Relaxed crystal structures

Ta2WSi6 (C222), relaxed in r2SCAN:
{"group": "C222", "cell": {"a": 4.706, "b": 8.234, "c": 6.522}, "sites": [["Ta", "4k", 0.25, 0.25, 0.6657], ["W", "2a", 0, 0, 0], ["Si", "4g", 0, 0.3399, 0], ["Si", "8l", 0.2398, 0.4217, 0.3317]]}

Ti2VSi6 (Fddd), relaxed in r2SCAN:
{"group": "Fddd", "origin": 1, "cell": {"a": 8.117, "b": 14.115, "c": 8.44}, "sites": [["V", "8a", 0, 0, 0], ["Ti", "16f", 0, 0.3339, 0], ["Si", "16e", 0.3318, 0, 0], ["Si", "32h", 0.3393, 0.3328, 0.0033]]}

Ti2MoSi6 (Fddd), relaxed in r2SCAN:
{"group": "Fddd", "origin": 1, "cell": {"a": 8.188, "b": 14.1, "c": 8.545}, "sites": [["Mo", "8a", 0, 0, 0], ["Ti", "16f", 0, 0.3341, 0], ["Si", "16e", 0.3371, 0, 0], ["Si", "32h", 0.3431, 0.3326, -0.0006]]}

Ti2VSi6 (Cmcm), relaxed in r2SCAN:
{"group": "Cmcm", "cell": {"a": 10.435, "b": 13.328, "c": 3.551}, "sites": [["V", "4c", 0, 0.1091, 0.25], ["Ti", "8g", 0.3297, 0.1021, 0.25], ["Si", "4c", 0, 0.7502, 0.25], ["Si", "8g", 0.3334, 0.7512, 0.25], ["Si", "4c", 0, 0.4407, 0.25], ["Si", "8g", 0.3423, 0.4406, 0.25]]}

Ti2TaSi6 (Cmcm), relaxed in r2SCAN:
{"group": "Cmcm", "cell": {"a": 10.581, "b": 13.652, "c": 3.58}, "sites": [["Ta", "4c", 0, 0.1072, 0.25], ["Ti", "8g", 0.3322, 0.1037, 0.25], ["Si", "4c", 0, 0.746, 0.25], ["Si", "8g", 0.3317, 0.7529, 0.25], ["Si", "4c", 0, 0.4426, 0.25], ["Si", "8g", 0.3308, 0.4419, 0.25]]}

ZrTi2Si6 (Cmcm), relaxed in r2SCAN:
{"group": "Cmcm", "cell": {"a": 10.75, "b": 14.013, "c": 3.6}, "sites": [["Zr", "4c", 0, 0.1039, 0.25], ["Ti", "8g", 0.3357, 0.1046, 0.25], ["Si", "4c", 0, 0.7454, 0.25], ["Si", "8g", 0.3312, 0.7526, 0.25], ["Si", "4c", 0, 0.4438, 0.25], ["Si", "8g", 0.3219, 0.4442, 0.25]]}

Zr2TiSi6 (Cmcm), relaxed in r2SCAN:
{"group": "Cmcm", "cell": {"a": 3.634, "b": 43.265, "c": 3.637}, "sites": [["Ti", "4c", 0, 0.0314, 0.25], ["Zr", "4c", 0, 0.3733, 0.25], ["Zr", "4c", 0, 0.7002, 0.25], ["Si", "4c", 0, 0.1457, 0.25], ["Si", "4c", 0, 0.4818, 0.25], ["Si", "4c", 0, 0.819, 0.25], ["Si", "4c", 0, 0.2499, 0.25], ["Si", "4c", 0, 0.5771, 0.25], ["Si", "4c", 0, 0.9231, 0.25]]}

HfZr2Si6 (Cmcm), relaxed in r2SCAN:
{"group": "Cmcm", "cell": {"a": 3.677, "b": 44.342, "c": 3.658}, "sites": [["Hf", "4c", 0, 0.0345, 0.25], ["Zr", "4c", 0, 0.3697, 0.25], ["Zr", "4c", 0, 0.7016, 0.25], ["Si", "4c", 0, 0.1488, 0.25], ["Si", "4c", 0, 0.4825, 0.25], ["Si", "4c", 0, 0.8167, 0.25], ["Si", "4c", 0, 0.2499, 0.25], ["Si", "4c", 0, 0.5819, 0.25], ["Si", "4c", 0, 0.9179, 0.25]]}

Ti2NbSi6 (Fddd), relaxed in r2SCAN:
{"group": "Fddd", "origin": 1, "cell": {"a": 8.279, "b": 14.406, "c": 8.556}, "sites": [["Nb", "8a", 0, 0, 0], ["Ti", "16f", 0, 0.3331, 0], ["Si", "16e", 0.338, 0, 0], ["Si", "32h", 0.3409, 0.3334, -0.0021]]}

ScZr2Si6 (Cmcm), relaxed in r2SCAN:
{"group": "Cmcm", "cell": {"a": 11.112, "b": 14.867, "c": 3.655}, "sites": [["Sc", "4c", 0, 0.1036, 0.25], ["Zr", "8g", 0.3345, 0.106, 0.25], ["Si", "4c", 0, 0.7515, 0.25], ["Si", "8g", 0.3342, 0.7482, 0.25], ["Si", "4c", 0, 0.4482, 0.25], ["Si", "8g", 0.3334, 0.4496, 0.25]]}

Ti2CrSi6 (C222), relaxed in r2SCAN:
{"group": "C222", "cell": {"a": 4.597, "b": 8.048, "c": 6.404}, "sites": [["Ti", "4k", 0.25, 0.25, 0.6643], ["Cr", "2a", 0, 0, 0], ["Si", "4g", 0, 0.3339, 0], ["Si", "8l", 0.2416, 0.4221, 0.3269]]}

Ti2CrSi6 (P2221), no spin, relaxed in r2SCAN:
{"group": "P222_1", "cell": {"a": 4.623, "b": 6.426, "c": 7.963}, "sites": [["Ti", "2a", 0.7451, 0, 0], ["Cr", "2c", 0, 0.6623, 0.25], ["Ti", "2d", 0.5, 0.3263, 0.25], ["Si", "4e", 0.755, -0.0105, 0.3396], ["Si", "4e", 0.9911, 0.3356, 0.4188], ["Si", "4e", 0.4961, 0.3362, 0.9157]]}
